Relaxed structures: R-3m PtCoO2(0001) on Pm-3n Nb3Ge(110)

11 cells of PtCoO2(0001) on 2 of Nb3Ge(110), with [41-50] along [1-10]; the film is strained by +2.6% and −3.8% in the plane and +0.5% along its normal. The learned potential PET-MAD placed the film on the substrate, for up to three pairs of terminations. DFT then relaxed up to 6 Å on each side of the interface, with the rest of the substrate held and the rest of the film rigid, and the same atoms of each slab alone.

The interface (22 Co, 16 Ge, 48 Nb, 44 O and 22 Pt atoms), relaxed in r2SCAN+rVV10:
152
Lattice="0 7.26 0 -10.2672 0 0 0 0 38.4" pbc="T T F"
Ge -7.698 3.7 6.672
Ge -2.564 3.7 6.672
Ge -5.133 7.204 6.671
Ge 0.001 7.204 6.671
Nb -10.265 4.425 7.282
Nb -5.132 4.425 7.282
Nb -7.7 6.484 7.28
Nb -2.567 6.484 7.28
Nb -8.982 1.819 8.237
Nb -6.414 1.822 8.236
Nb -3.848 1.819 8.237
Nb -1.28 1.822 8.236
Nb -7.699 4.642 9.166
Nb -2.566 4.642 9.166
Nb -5.134 6.257 9.169
Nb -0.001 6.257 9.169
Ge -7.701 0.022 10.069
Ge -2.567 0.022 10.069
Ge -5.135 3.614 10.069
Ge -0.001 3.614 10.069
Nb -5.133 0.92 10.941
Nb 0.001 0.92 10.941
Nb -7.702 2.716 10.941
Nb -2.568 2.716 10.941
Nb -8.984 5.445 11.87
Nb -6.417 5.445 11.87
Nb -3.85 5.445 11.87
Nb -1.283 5.445 11.87
Nb -7.7 0.907 12.777
Nb -2.567 0.907 12.777
Nb -5.134 2.723 12.777
Nb 0 2.723 12.777
Ge -5.134 0 13.685
Ge 0 0 13.685
Ge -7.7 3.63 13.685
Ge -2.567 3.63 13.685
Nb -5.134 4.537 14.592
Nb 0 4.537 14.592
Nb -7.7 6.352 14.592
Nb -2.567 6.352 14.592
Nb -8.993 1.815 15.485
Nb -6.421 1.81 15.474
Nb -3.848 1.821 15.453
Nb -1.281 1.824 15.476
Nb -7.711 4.584 16.445
Nb -2.563 4.564 16.431
Nb -10.265 6.342 16.438
Nb -5.126 6.345 16.421
Ge -7.702 0.009 17.283
Ge -5.134 3.651 17.268
Ge 0 3.664 17.302
Ge -2.56 7.234 17.282
Nb -5.128 0.994 18.146
Nb -7.691 2.645 18.142
Nb -2.577 2.619 18.141
Nb -0.025 1.019 18.173
Nb -3.845 5.44 19.176
Nb -1.269 5.424 19.231
Nb -8.968 5.527 19.166
Nb -6.392 5.5 19.153
Nb -5.118 2.832 20.013
Nb -2.601 0.755 20.09
Nb -0.087 2.87 20.144
Nb -7.731 0.886 20.194
Pt -7.759 3.612 20.595
Pt -5.093 0.107 20.721
Pt -0.023 0.172 20.712
Pt -2.648 3.435 20.716
Pt -4.992 4.73 21.706
Pt -10.032 4.953 21.721
Pt -2.449 5.92 21.7
Pt -7.397 6.118 21.73
Pt -6.321 2.085 22.138
Pt -9.068 2.01 22.238
Pt -1.687 1.551 22.316
O -3.079 2.23 23.934
O -5.007 4.263 23.894
O -2.217 4.944 23.895
O -9.709 5.524 23.891
O -6.929 6.202 23.896
O -1.289 0.302 23.998
O -8.768 0.93 24.018
O -5.918 1.567 24.017
O -0.334 2.896 24.017
O -7.828 3.536 23.989
O -4.076 6.876 23.951
Co -7.181 0.493 24.943
Co -4.348 1.164 24.923
Co -6.239 3.168 24.94
Co -3.434 3.839 24.868
Co -0.662 4.492 24.907
Co -8.137 5.125 24.899
Co -5.315 5.81 24.893
Co -2.538 6.46 24.926
Co -9.99 7.102 24.926
Co -1.574 1.847 25.017
Co -9.046 2.495 25.008
O -5.609 0.101 25.905
O -2.823 0.762 25.927
O -0.014 1.402 25.942
O -7.456 2.075 25.927
O -4.654 2.766 25.89
O -1.896 3.442 25.907
O -9.366 4.084 25.914
O -6.564 4.736 25.89
O -3.765 5.381 25.888
O -0.958 6.05 25.9
O -8.425 6.691 25.901
Pt -5.619 0.105 27.909
Pt -2.819 0.765 27.909
Pt -0.018 1.425 27.909
Pt -7.486 2.085 27.909
Pt -4.685 2.745 27.909
Pt -1.885 3.405 27.909
Pt -9.352 4.065 27.909
Pt -6.552 4.725 27.909
Pt -3.752 5.385 27.909
Pt -0.952 6.045 27.909
Pt -8.419 6.705 27.909
O -5.617 0.108 29.879
O -2.817 0.768 29.879
O -0.017 1.428 29.879
O -7.484 2.088 29.879
O -4.684 2.748 29.879
O -1.883 3.408 29.879
O -9.35 4.068 29.879
O -6.55 4.728 29.879
O -3.75 5.388 29.879
O -0.95 6.048 29.879
O -8.417 6.708 29.879
Co -1.251 0.359 30.887
Co -8.718 1.019 30.887
Co -5.918 1.679 30.887
Co -3.118 2.339 30.887
Co -0.317 2.999 30.887
Co -7.784 3.659 30.887
Co -4.984 4.319 30.887
Co -2.184 4.979 30.887
Co -9.651 5.639 30.887
Co -6.851 6.299 30.887
Co -4.051 6.959 30.887
O -7.158 0.598 31.767
O -4.358 1.258 31.767
O -1.558 1.918 31.767
O -9.025 2.578 31.767
O -6.225 3.238 31.767
O -3.425 3.898 31.767
O -0.625 4.558 31.767
O -8.091 5.218 31.767
O -5.291 5.878 31.767
O -2.491 6.538 31.767
O -9.958 7.198 31.767

The strained slab of R-3m PtCoO2(0001) alone (22 Co, 44 O and 22 Pt atoms), relaxed in r2SCAN+rVV10:
88
Lattice="0 7.26 0 -10.2672 0 0 0 0 23.04" pbc="T T F"
Pt -1.268 0.351 6.619
Pt -8.735 1.011 6.619
Pt -5.935 1.671 6.619
Pt -3.135 2.331 6.619
Pt -0.335 2.991 6.619
Pt -7.802 3.651 6.619
Pt -5.002 4.311 6.619
Pt -2.202 4.971 6.619
Pt -9.669 5.631 6.618
Pt -6.868 6.291 6.619
Pt -4.068 6.951 6.619
O -1.282 0.324 8.65
O -8.749 0.983 8.65
O -5.949 1.643 8.65
O -3.148 2.303 8.65
O -0.348 2.963 8.65
O -7.815 3.623 8.65
O -5.015 4.283 8.65
O -2.215 4.943 8.65
O -9.682 5.604 8.65
O -6.882 6.263 8.65
O -4.082 6.923 8.65
Co -7.184 0.573 9.624
Co -4.384 1.233 9.624
Co -1.584 1.893 9.624
Co -9.051 2.553 9.624
Co -6.251 3.213 9.624
Co -3.451 3.873 9.624
Co -0.651 4.533 9.624
Co -8.118 5.193 9.624
Co -5.318 5.853 9.624
Co -2.518 6.513 9.624
Co -9.985 7.173 9.624
O -5.621 0.161 10.604
O -2.821 0.821 10.604
O -0.02 1.481 10.604
O -7.487 2.141 10.604
O -4.687 2.801 10.604
O -1.887 3.461 10.604
O -9.354 4.121 10.604
O -6.554 4.781 10.604
O -3.754 5.441 10.604
O -0.954 6.101 10.604
O -8.421 6.761 10.604
Pt -5.621 0.16 12.607
Pt -2.821 0.82 12.607
Pt -0.02 1.48 12.607
Pt -7.487 2.139 12.607
Pt -4.687 2.8 12.607
Pt -1.887 3.459 12.607
Pt -9.354 4.119 12.607
Pt -6.554 4.779 12.607
Pt -3.754 5.439 12.607
Pt -0.954 6.099 12.607
Pt -8.421 6.76 12.607
O -5.619 0.162 14.577
O -2.819 0.822 14.577
O -0.018 1.482 14.577
O -7.486 2.142 14.577
O -4.685 2.802 14.577
O -1.885 3.462 14.577
O -9.352 4.122 14.577
O -6.552 4.782 14.577
O -3.752 5.442 14.577
O -0.952 6.102 14.577
O -8.419 6.762 14.577
Co -1.253 0.414 15.585
Co -8.72 1.074 15.585
Co -5.92 1.734 15.585
Co -3.119 2.394 15.585
Co -0.319 3.054 15.585
Co -7.786 3.714 15.585
Co -4.986 4.374 15.585
Co -2.186 5.034 15.585
Co -9.653 5.694 15.585
Co -6.853 6.354 15.585
Co -4.053 7.014 15.585
O -7.16 0.653 16.465
O -4.36 1.313 16.465
O -1.56 1.973 16.465
O -9.027 2.633 16.465
O -6.227 3.293 16.465
O -3.426 3.953 16.465
O -0.626 4.613 16.465
O -8.093 5.273 16.465
O -5.293 5.933 16.465
O -2.493 6.593 16.465
O -9.96 7.253 16.465

The interface (22 Co, 16 Ge, 48 Nb, 44 O and 22 Pt atoms), relaxed in r2SCAN+rVV10:
152
Lattice="0 7.26 0 -10.2672 0 0 0 0 38.4" pbc="T T F"
Ge -5.133 7.198 6.531
Ge 0 7.198 6.531
Nb -7.701 6.614 7.192
Nb -2.567 6.614 7.192
Nb -5.134 4.489 7.278
Nb 0 4.489 7.278
Nb -8.993 1.796 8.145
Nb -6.405 1.802 8.142
Nb -3.86 1.796 8.145
Nb -1.271 1.802 8.142
Nb -7.698 4.619 8.849
Nb -2.564 4.619 8.849
Nb -5.134 6.266 9.035
Nb -0.001 6.266 9.035
Ge -7.702 7.256 9.949
Ge -2.568 7.256 9.949
Ge -5.133 3.626 9.952
Ge 0 3.626 9.952
Nb -5.134 0.935 10.775
Nb 0 0.935 10.775
Nb -7.7 2.751 10.751
Nb -2.566 2.751 10.751
Nb -8.982 5.442 11.722
Nb -6.417 5.444 11.721
Nb -3.848 5.442 11.722
Nb -1.284 5.444 11.721
Nb -7.7 0.907 12.608
Nb -2.567 0.907 12.608
Nb -5.134 2.723 12.608
Nb 0 2.723 12.608
Ge -5.134 0 13.515
Ge 0 0 13.515
Ge -7.7 3.63 13.515
Ge -2.567 3.63 13.515
Nb -5.134 4.537 14.423
Nb 0 4.537 14.423
Nb -7.7 6.352 14.423
Nb -2.567 6.352 14.423
Nb -8.99 1.808 15.299
Nb -6.406 1.818 15.297
Nb -3.853 1.823 15.302
Nb -1.278 1.811 15.321
Nb -7.71 4.585 16.225
Nb -2.565 4.572 16.234
Nb -5.129 6.37 16.259
Nb -0.015 6.357 16.292
Ge -2.57 0.03 17.147
Ge -10.265 3.647 17.131
Ge -5.144 3.718 17.123
Ge -7.704 7.251 17.126
Nb -5.12 1.084 17.943
Nb -0.009 0.978 18.006
Nb -7.693 2.632 17.968
Nb -2.574 2.731 18.072
Nb -8.995 5.439 18.971
Nb -1.278 5.44 19.049
Nb -6.398 5.488 19.004
Nb -3.831 5.486 18.993
Nb -0.054 2.776 19.881
Nb -5.155 2.969 19.889
Nb -7.781 0.751 19.979
Nb -2.504 0.88 19.973
Pt -5.051 0.241 20.335
Ge -7.77 3.504 20.351
Pt -10.251 7.253 20.634
Ge -2.663 3.664 20.749
Pt -5.092 5.218 21.634
Pt -0.234 4.604 21.716
Pt -7.993 5.55 21.669
Pt -2.502 6.071 21.66
Pt -1.309 1.942 22.084
Pt -8.927 2.036 22.087
Pt -3.925 1.969 22.12
Pt -6.414 3.051 22.224
Pt -6.607 0.424 22.259
O -0.471 4.407 24.015
O -7.971 5.078 24.047
O -5.162 5.686 24.035
O -2.376 6.35 23.993
O -4.205 1.117 24.093
O -1.403 1.736 24.133
O -8.902 2.38 24.147
O -3.304 3.695 24.096
O -9.824 7.041 24.108
O -7.061 0.43 24.208
O -6.095 3.063 24.215
Co -2.657 0.651 25.046
Co -1.73 3.325 25.049
Co -9.207 3.992 25.039
Co -3.599 5.283 25.013
Co -0.801 5.958 25.01
Co -5.452 0.002 25.07
Co -10.135 1.313 25.1
Co -7.342 1.997 25.147
Co -4.505 2.658 25.114
Co -6.4 4.661 25.066
Co -8.3 6.602 25.082
O -1.111 0.236 26.042
O -2.938 2.23 26.047
O -0.164 2.924 26.043
O -4.829 4.241 26.048
O -2.041 4.888 26.017
O -9.528 5.536 26.033
O -6.692 6.209 26.049
O -3.888 6.853 26.022
O -8.582 0.91 26.075
O -5.757 1.564 26.07
O -7.649 3.596 26.055
Pt -1.1 0.26 28.045
Pt -8.567 0.92 28.045
Pt -5.767 1.58 28.045
Pt -2.967 2.24 28.045
Pt -0.167 2.9 28.045
Pt -7.633 3.56 28.045
Pt -4.833 4.22 28.045
Pt -2.033 4.88 28.045
Pt -9.5 5.54 28.045
Pt -6.7 6.2 28.045
Pt -3.9 6.86 28.045
O -1.098 0.263 30.015
O -8.565 0.923 30.015
O -5.765 1.583 30.015
O -2.965 2.243 30.015
O -0.165 2.903 30.015
O -7.632 3.563 30.015
O -4.832 4.223 30.015
O -2.031 4.883 30.015
O -9.498 5.543 30.015
O -6.698 6.203 30.015
O -3.898 6.863 30.015
Co -6.999 0.515 31.023
Co -4.199 1.175 31.023
Co -1.399 1.835 31.023
Co -8.866 2.495 31.023
Co -6.066 3.155 31.023
Co -3.265 3.815 31.023
Co -0.465 4.475 31.023
Co -7.932 5.135 31.023
Co -5.132 5.795 31.023
Co -2.332 6.455 31.023
Co -9.799 7.114 31.023
O -5.439 0.094 31.904
O -2.639 0.754 31.904
O -10.106 1.414 31.904
O -7.306 2.074 31.904
O -4.506 2.734 31.904
O -1.706 3.394 31.904
O -9.173 4.054 31.904
O -6.373 4.714 31.904
O -3.573 5.374 31.904
O -0.772 6.034 31.904
O -8.239 6.694 31.904
